Relaxed structures: Fm-3m PtIn2(111) on P-6m2 MoP(0001)

7 cells of PtIn2(111) on 13 of MoP(0001), with [3-1-2] along [7-5-20]; the film is strained by −2.6% and −2.6% in the plane and +3.5% along its normal. The learned potential PET-MAD placed the film on the substrate, for up to three pairs of terminations. DFT then relaxed up to 6 Å on each side of the interface, with the rest of the substrate held and the rest of the film rigid, and the same atoms of each slab alone.

The interface (56 In, 52 Mo, 52 P and 28 Pt atoms), relaxed in r2SCAN+rVV10:
188
Lattice="-3.2292 11.1863 0 -8.073 -8.3897 0 0 0 40.32" pbc="T T F"
P -8.072 -6.528 6.957
P -6.458 -3.731 6.957
P -8.072 -0.935 6.957
P -4.843 -0.935 6.957
P -1.614 -0.935 6.957
P -9.687 1.862 6.957
P -6.458 1.862 6.957
P -3.228 1.862 6.957
P -8.072 4.658 6.957
P -4.843 4.659 6.957
P -1.614 4.658 6.957
P -6.458 7.455 6.957
P -3.228 7.455 6.957
Mo -6.459 -5.596 8.548
Mo -8.073 -2.8 8.548
Mo -4.844 -2.8 8.548
Mo -9.688 -0.003 8.548
Mo -6.459 -0.003 8.548
Mo -3.23 -0.003 8.548
Mo -8.073 2.793 8.548
Mo -4.844 2.793 8.548
Mo -1.615 2.793 8.548
Mo -6.459 5.59 8.548
Mo -3.23 5.59 8.548
Mo -4.844 8.386 8.548
Mo -3.23 11.183 8.548
P -8.073 -6.526 10.136
P -6.458 -3.729 10.136
P -8.073 -0.932 10.136
P -4.844 -0.932 10.136
P -1.615 -0.932 10.136
P -9.688 1.864 10.136
P -6.458 1.864 10.136
P -3.229 1.864 10.136
P -8.073 4.661 10.136
P -4.844 4.661 10.136
P -1.615 4.661 10.136
P -6.458 7.457 10.136
P -3.229 7.457 10.136
Mo -6.458 -5.593 11.731
Mo -8.073 -2.797 11.731
Mo -4.844 -2.797 11.731
Mo -9.688 0 11.731
Mo -6.458 0 11.731
Mo -3.229 0 11.731
Mo 0 0 11.731
Mo -8.073 2.797 11.731
Mo -4.844 2.797 11.731
Mo -1.615 2.797 11.731
Mo -6.458 5.593 11.731
Mo -3.229 5.593 11.731
Mo -4.844 8.39 11.731
P -8.079 -6.503 13.337
P -6.494 -3.735 13.336
P -8.089 -0.947 13.341
P -4.86 -0.916 13.309
P -1.593 -0.925 13.308
P -9.679 1.852 13.323
P -6.453 1.882 13.322
P -3.219 1.901 13.332
P -8.092 4.663 13.322
P -4.823 4.659 13.336
P -6.466 7.44 13.309
P -3.207 7.432 13.336
P -1.615 4.664 13.355
Mo -4.869 -2.795 14.841
Mo -3.21 0.021 14.837
Mo -4.834 8.368 14.84
Mo -6.467 -5.594 14.937
Mo -9.682 -0.006 14.931
Mo -6.507 0.033 14.892
Mo -11.247 2.832 14.894
Mo -8.073 2.8 14.937
Mo -4.84 2.807 14.932
Mo -6.458 5.534 14.895
Mo -8.095 -2.795 14.959
Mo -1.595 2.82 14.957
Mo -3.218 5.569 14.96
P -4.889 -0.879 16.377
P -1.533 -0.913 16.377
P -6.474 7.385 16.38
P -6.443 -3.683 16.57
P -3.189 1.833 16.553
P -9.639 1.898 16.595
P -6.505 1.901 16.595
P -8.069 4.603 16.597
P -3.272 7.444 16.565
P -8.036 -6.515 16.679
P -8.092 -0.899 16.664
P -4.852 4.632 16.669
P -1.605 4.664 16.752
Mo -4.639 -2.651 17.843
Mo -3.197 -0.242 17.835
Mo -5.067 8.495 17.843
Mo -9.826 0.1 18.043
Mo -6.31 0.059 17.998
Mo -4.841 2.619 18.041
Mo -6.575 5.686 18.006
Mo -3.25 11.043 18.011
Mo -6.291 -5.522 18.052
Mo -7.955 -2.744 18.138
Mo -1.649 2.685 18.136
Mo -3.309 5.664 18.14
Mo -8.077 2.793 18.203
In -7.99 -0.023 20.136
In -5.668 4.23 20.141
In -3.888 8.043 20.147
In -7.23 -7.083 20.156
In -5.566 -3.461 20.164
In -3.398 0.956 20.159
In -1.592 4.652 20.17
Pt -3.206 -1.874 20.448
Pt -10.123 1.503 20.645
Pt -5.924 1.609 20.621
Pt -8.092 5.217 20.656
Pt -7.656 -2.365 21.301
Pt -1.382 2.205 21.262
Pt -3.797 5.693 21.291
In -5.435 -0.842 21.867
In -1.188 -0.475 21.86
In -8.045 2.772 21.915
In -6.216 6.868 21.873
In -7.262 -4.886 22.143
In -9.881 -1.094 22.136
In -3.763 3.133 22.132
In -3.206 -1.877 23.627
In -10.144 1.398 23.676
In -5.809 1.659 23.676
In -8.205 5.272 23.68
In -7.572 -2.275 23.942
In -1.365 2.076 23.916
In -3.925 5.714 23.934
Pt -9.905 -1.176 24.847
Pt -5.462 -0.812 24.771
Pt -1.146 -0.479 24.777
Pt -8.054 2.767 24.772
Pt -3.708 3.14 24.847
Pt -6.247 6.809 24.769
Pt -7.317 -4.847 24.854
In -7.129 -7.358 25.799
In -5.284 -3.363 25.799
In -7.821 0.232 25.799
In -3.439 0.632 25.799
In -5.976 4.228 25.799
In -1.593 4.627 25.799
In -4.131 8.223 25.799
In -7.36 -4.828 27.602
In -9.897 -1.233 27.602
In -5.515 -0.833 27.602
In -1.132 -0.433 27.602
In -8.052 2.763 27.602
In -3.669 3.162 27.602
In -6.207 6.758 27.602
Pt -7.129 -7.358 28.609
Pt -5.284 -3.363 28.609
Pt -7.821 0.233 28.609
Pt -3.439 0.632 28.609
Pt -5.976 4.228 28.609
Pt -1.593 4.627 28.609
Pt -4.131 8.223 28.609
In -7.59 -2.295 29.609
In -3.208 -1.895 29.609
In -10.128 1.301 29.609
In -5.745 1.7 29.609
In -1.363 2.1 29.609
In -8.282 5.296 29.609
In -3.9 5.695 29.609
In -7.128 -7.355 31.393
In -5.282 -3.36 31.393
In -7.82 0.236 31.393
In -3.437 0.635 31.393
In -5.974 4.231 31.393
In -1.592 4.63 31.393
In -4.129 8.226 31.393
Pt -7.587 -2.296 32.423
Pt -3.205 -1.896 32.423
Pt -10.125 1.3 32.423
Pt -5.742 1.7 32.423
Pt -1.36 2.099 32.423
Pt -8.279 5.295 32.423
Pt -3.897 5.695 32.423
In -7.357 -4.825 33.355
In -9.894 -1.229 33.355
In -5.512 -0.83 33.355
In -1.129 -0.43 33.355
In -8.049 2.766 33.355
In -3.667 3.165 33.355
In -6.204 6.761 33.355

The strained slab of Fm-3m PtIn2(111) alone (56 In and 28 Pt atoms), relaxed in r2SCAN+rVV10:
84
Lattice="-3.2292 11.1863 0 -8.073 -8.3897 0 0 0 26.88" pbc="T T F"
In -7.12 -7.333 6.764
In -5.275 -3.338 6.764
In -7.812 0.257 6.764
In -3.43 0.657 6.764
In -5.967 4.252 6.764
In -1.584 4.652 6.764
In -4.121 8.248 6.764
Pt -7.592 -2.264 7.767
Pt -3.209 -1.865 7.767
Pt -10.129 1.332 7.767
Pt -5.746 1.731 7.767
Pt -1.364 2.131 7.767
Pt -8.284 5.327 7.767
Pt -3.901 5.726 7.767
In -7.36 -4.794 8.749
In -9.897 -1.198 8.749
In -5.515 -0.799 8.749
In -1.132 -0.399 8.749
In -8.052 2.797 8.749
In -3.67 3.196 8.749
In -6.207 6.792 8.749
In -7.584 -2.271 10.537
In -3.202 -1.871 10.537
In -10.121 1.325 10.537
In -5.739 1.724 10.537
In -1.356 2.124 10.537
In -8.276 5.32 10.537
In -3.894 5.719 10.537
Pt -7.346 -4.808 11.55
Pt -9.883 -1.213 11.55
Pt -5.5 -0.813 11.55
Pt -1.118 -0.414 11.55
Pt -8.038 2.782 11.55
Pt -3.655 3.182 11.55
Pt -6.193 6.777 11.55
In -7.113 -7.345 12.533
In -5.268 -3.349 12.533
In -7.805 0.246 12.533
In -3.423 0.646 12.533
In -5.96 4.241 12.533
In -1.577 4.641 12.533
In -4.115 8.236 12.533
In -7.344 -4.814 14.336
In -9.881 -1.219 14.336
In -5.499 -0.819 14.336
In -1.116 -0.42 14.336
In -8.036 2.776 14.336
In -3.653 3.176 14.336
In -6.191 6.771 14.336
Pt -7.113 -7.345 15.343
Pt -5.268 -3.349 15.343
Pt -7.805 0.246 15.343
Pt -3.423 0.646 15.343
Pt -5.96 4.241 15.343
Pt -1.577 4.641 15.343
Pt -4.115 8.236 15.343
In -7.574 -2.281 16.343
In -3.192 -1.882 16.343
In -10.112 1.314 16.343
In -5.729 1.714 16.343
In -1.347 2.113 16.343
In -8.266 5.309 16.343
In -3.884 5.709 16.343
In -7.112 -7.341 18.127
In -5.266 -3.346 18.127
In -7.804 0.25 18.127
In -3.421 0.649 18.127
In -5.958 4.245 18.127
In -1.576 4.644 18.127
In -4.113 8.24 18.127
Pt -7.572 -2.282 19.157
Pt -3.189 -1.882 19.157
Pt -10.109 1.314 19.157
Pt -5.726 1.713 19.157
Pt -1.344 2.113 19.157
Pt -8.264 5.309 19.157
Pt -3.881 5.708 19.157
In -7.341 -4.811 20.089
In -9.879 -1.216 20.089
In -5.496 -0.816 20.089
In -1.114 -0.417 20.089
In -8.033 2.779 20.089
In -3.651 3.179 20.089
In -6.188 6.775 20.089

The interface (56 In, 52 Mo, 52 P and 28 Pt atoms), relaxed in r2SCAN+rVV10:
188
Lattice="-3.2292 11.1863 0 -8.073 -8.3897 0 0 0 40.32" pbc="T T F"
Mo -8.071 -8.389 6.913
Mo -6.457 -5.592 6.913
Mo -8.072 -2.796 6.913
Mo -4.842 -2.796 6.913
Mo -9.686 0.001 6.913
Mo -6.457 0.001 6.913
Mo -3.228 0.001 6.913
Mo -8.072 2.797 6.913
Mo -4.842 2.797 6.913
Mo -1.613 2.797 6.913
Mo -6.457 5.594 6.913
Mo -3.228 5.594 6.913
Mo -4.842 8.391 6.913
P -8.072 -6.523 8.341
P -6.458 -3.727 8.341
P -8.072 -0.93 8.341
P -4.843 -0.93 8.341
P -1.614 -0.93 8.341
P -9.687 1.866 8.341
P -6.458 1.866 8.341
P -3.229 1.866 8.341
P -8.072 4.663 8.341
P -4.843 4.663 8.341
P -1.614 4.663 8.341
P -6.458 7.46 8.341
P -3.229 7.46 8.341
Mo -6.458 -5.593 10.008
Mo -8.073 -2.796 10.008
Mo -4.844 -2.796 10.008
Mo -9.688 0 10.008
Mo -6.458 0 10.008
Mo -3.229 0 10.008
Mo 0 0 10.008
Mo -8.073 2.797 10.008
Mo -4.844 2.797 10.008
Mo -1.615 2.797 10.008
Mo -6.458 5.593 10.008
Mo -3.229 5.593 10.008
Mo -4.844 8.39 10.008
P -8.073 -6.525 11.587
P -6.458 -3.729 11.587
P -8.073 -0.932 11.587
P -4.844 -0.932 11.587
P -1.615 -0.932 11.587
P -9.688 1.864 11.587
P -6.458 1.864 11.587
P -3.229 1.864 11.587
P -8.073 4.661 11.587
P -4.844 4.661 11.587
P -1.615 4.661 11.587
P -6.458 7.458 11.587
P -3.229 7.458 11.587
Mo -6.442 -5.6 13.193
Mo -8.07 -2.805 13.184
Mo -4.833 -2.817 13.194
Mo -9.69 -0.002 13.183
Mo -6.453 -0.001 13.183
Mo -3.228 -0.001 13.177
Mo -8.063 2.811 13.193
Mo -4.845 2.81 13.192
Mo -1.613 2.793 13.177
Mo -6.457 5.589 13.212
Mo -3.247 5.589 13.194
Mo -4.856 8.376 13.193
Mo -3.229 11.184 13.177
P -8.072 -0.937 14.744
P -8.064 -6.525 14.754
P -6.446 -3.752 14.78
P -4.83 -0.946 14.757
P -1.617 -0.944 14.753
P -9.686 1.876 14.753
P -6.446 1.879 14.775
P -3.237 1.867 14.754
P -1.628 4.65 14.758
P -8.041 4.679 14.817
P -4.877 4.674 14.816
P -6.456 7.417 14.82
P -3.252 7.453 14.776
Mo -8.076 -2.798 16.335
Mo -9.685 0.001 16.332
Mo -6.457 -0.007 16.333
Mo -3.211 0.006 16.332
Mo -0.017 0.008 16.331
Mo -1.616 2.771 16.331
Mo -6.45 -5.637 16.386
Mo -4.817 -2.803 16.374
Mo -8.081 2.819 16.368
Mo -4.812 2.821 16.382
Mo -3.246 5.568 16.372
Mo -4.881 8.403 16.385
Mo -6.455 5.589 16.543
P -6.481 -3.725 17.845
P -6.456 1.841 17.84
P -3.21 7.469 17.841
P -8.092 -6.543 17.936
P -8.075 -0.931 17.861
P -4.867 -0.921 17.863
P -1.614 -0.91 17.936
P -9.687 1.839 17.857
P -3.214 1.852 17.935
P -1.595 4.667 17.86
P -8.134 4.572 18.108
P -4.736 4.639 18.109
P -6.492 7.551 18.11
In -5.724 -4.385 20.14
In -3.637 -0.51 20.07
In -10.63 2.682 20.081
In -6.239 2.813 20.139
In -1.82 3.408 20.072
In -4.146 7.151 20.141
In -8.061 -0.936 20.401
Pt -3.386 -3.191 20.579
Pt -8.438 4.25 20.576
Pt -4.28 4.531 20.59
Pt -1.6 0.928 21.144
Pt -7.946 -3.478 21.29
Pt -10.332 0.247 21.286
Pt -5.909 0.444 21.292
In -6.445 5.599 21.905
In -7.51 -6.054 22.005
In -5.636 -2.102 22.03
In -8.255 1.753 22.024
In -3.894 2.106 22.002
In -2.216 5.949 22.027
In -4.711 9.542 22.008
In -3.439 -3.099 23.726
In -8.5 4.164 23.713
In -4.186 4.533 23.721
In -1.601 0.931 23.846
In -7.842 -3.471 23.933
In -10.37 0.148 23.932
In -5.973 0.526 23.937
Pt -7.574 -6.025 24.803
Pt -5.726 -2.023 24.799
Pt -8.287 1.631 24.8
Pt -3.892 2.027 24.798
Pt -6.448 5.589 24.769
Pt -2.095 5.975 24.796
Pt -4.636 9.577 24.805
In -5.525 -4.535 25.797
In -8.062 -0.94 25.797
In -3.68 -0.54 25.797
In -10.599 2.656 25.797
In -6.217 3.055 25.797
In -1.834 3.455 25.797
In -4.372 7.051 25.797
In -7.601 -6 27.6
In -5.756 -2.005 27.6
In -8.293 1.591 27.6
In -3.91 1.99 27.6
In -6.448 5.586 27.6
In -2.065 5.985 27.6
In -4.602 9.581 27.6
Pt -5.525 -4.535 28.607
Pt -8.062 -0.94 28.607
Pt -3.679 -0.54 28.607
Pt -10.599 2.656 28.607
Pt -6.217 3.056 28.607
Pt -1.834 3.455 28.607
Pt -4.371 7.051 28.607
In -7.831 -3.467 29.606
In -3.449 -3.068 29.606
In -10.368 0.129 29.606
In -5.986 0.528 29.606
In -1.603 0.928 29.606
In -8.523 4.124 29.606
In -4.141 4.523 29.606
In -5.523 -4.532 31.391
In -8.06 -0.936 31.391
In -3.678 -0.537 31.391
In -10.598 2.659 31.391
In -6.215 3.059 31.391
In -1.833 3.458 31.391
In -4.37 7.054 31.391
Pt -7.828 -3.468 32.421
Pt -3.446 -3.068 32.421
Pt -10.366 0.128 32.421
Pt -5.983 0.527 32.421
Pt -1.601 0.927 32.421
Pt -8.52 4.123 32.421
Pt -4.138 4.523 32.421
In -7.598 -5.997 33.353
In -5.753 -2.002 33.353
In -8.29 1.594 33.353
In -3.908 1.993 33.353
In -6.445 5.589 33.353
In -2.062 5.988 33.353
In -4.6 9.584 33.353
